Relaxed structures: LaAuO

In LaAuO, every La atom was replaced by Sc or Lu. Each began in the structure of LaAuO, and the atoms and the lattice relaxed within its symmetry.

LaAuO (P4/nmm), relaxed in PBEsol (VASP):
{"group": "P4/nmm", "origin": 2, "cell": {"a": 3.982, "c": 7.512}, "sites": [["Au", "2c", 0.25, 0.25, 0.4199], ["La", "2c", 0.25, 0.25, 0.8349], ["O", "2a", 0.25, 0.75, 0]]}

LaAuO (P4/nmm), relaxed in MS0 (VASP):
{"group": "P4/nmm", "origin": 2, "cell": {"a": 4.015, "c": 7.607}, "sites": [["Au", "2c", 0.25, 0.25, 0.4267], ["La", "2c", 0.25, 0.25, 0.8374], ["O", "2a", 0.25, 0.75, 0]]}

ScAuO (P4/nmm), unstable to distortion according to a learned potential, relaxed in PBEsol (VASP):
{"group": "P4/nmm", "origin": 2, "cell": {"a": 3.636, "c": 6.772}, "sites": [["Au", "2c", 0.25, 0.25, 0.4216], ["O", "2a", 0.25, 0.75, 0], ["Sc", "2c", 0.25, 0.25, 0.8537]]}

ScAuO (P4/nmm), unstable to distortion according to a learned potential, relaxed in MS0 (VASP):
{"group": "P4/nmm", "origin": 2, "cell": {"a": 3.712, "c": 6.811}, "sites": [["Au", "2c", 0.25, 0.25, 0.4503], ["O", "2a", 0.25, 0.75, 0], ["Sc", "2c", 0.25, 0.25, 0.8577]]}

LuAuO (P4/nmm), relaxed in PBEsol (VASP):
{"group": "P4/nmm", "origin": 2, "cell": {"a": 3.76, "c": 6.989}, "sites": [["Au", "2c", 0.25, 0.25, 0.4257], ["Lu", "2c", 0.25, 0.25, 0.8445], ["O", "2a", 0.25, 0.75, 0]]}

LuAuO (P4/nmm), relaxed in MS0 (VASP):
{"group": "P4/nmm", "origin": 2, "cell": {"a": 3.786, "c": 7.029}, "sites": [["Au", "2c", 0.25, 0.25, 0.4395], ["Lu", "2c", 0.25, 0.25, 0.8476], ["O", "2a", 0.25, 0.75, 0]]}

LuAuO (P4/nmm), held on the lattice of LaAuO, relaxed in r2SCAN (VASP):
{"group": "P4/nmm", "origin": 2, "cell": {"a": 4.047, "c": 7.552}, "sites": [["Au", "2c", 0.25, 0.25, 0.495], ["Lu", "2c", 0.25, 0.25, 0.8697], ["O", "2a", 0.25, 0.75, 0]]}

LuAuO (P4/nmm), held on the lattice of LaAuO, relaxed in PBEsol (VASP):
{"group": "P4/nmm", "origin": 2, "cell": {"a": 3.982, "c": 7.512}, "sites": [["Au", "2c", 0.25, 0.25, 0.4871], ["Lu", "2c", 0.25, 0.25, 0.8659], ["O", "2a", 0.25, 0.75, 0]]}

LuAuO (P4/nmm), held on the lattice of LaAuO, relaxed in MS0 (VASP):
{"group": "P4/nmm", "origin": 2, "cell": {"a": 4.015, "c": 7.608}, "sites": [["Au", "2c", 0.25, 0.25, 0.5022], ["Lu", "2c", 0.25, 0.25, 0.8716], ["O", "2a", 0.25, 0.75, 0]]}
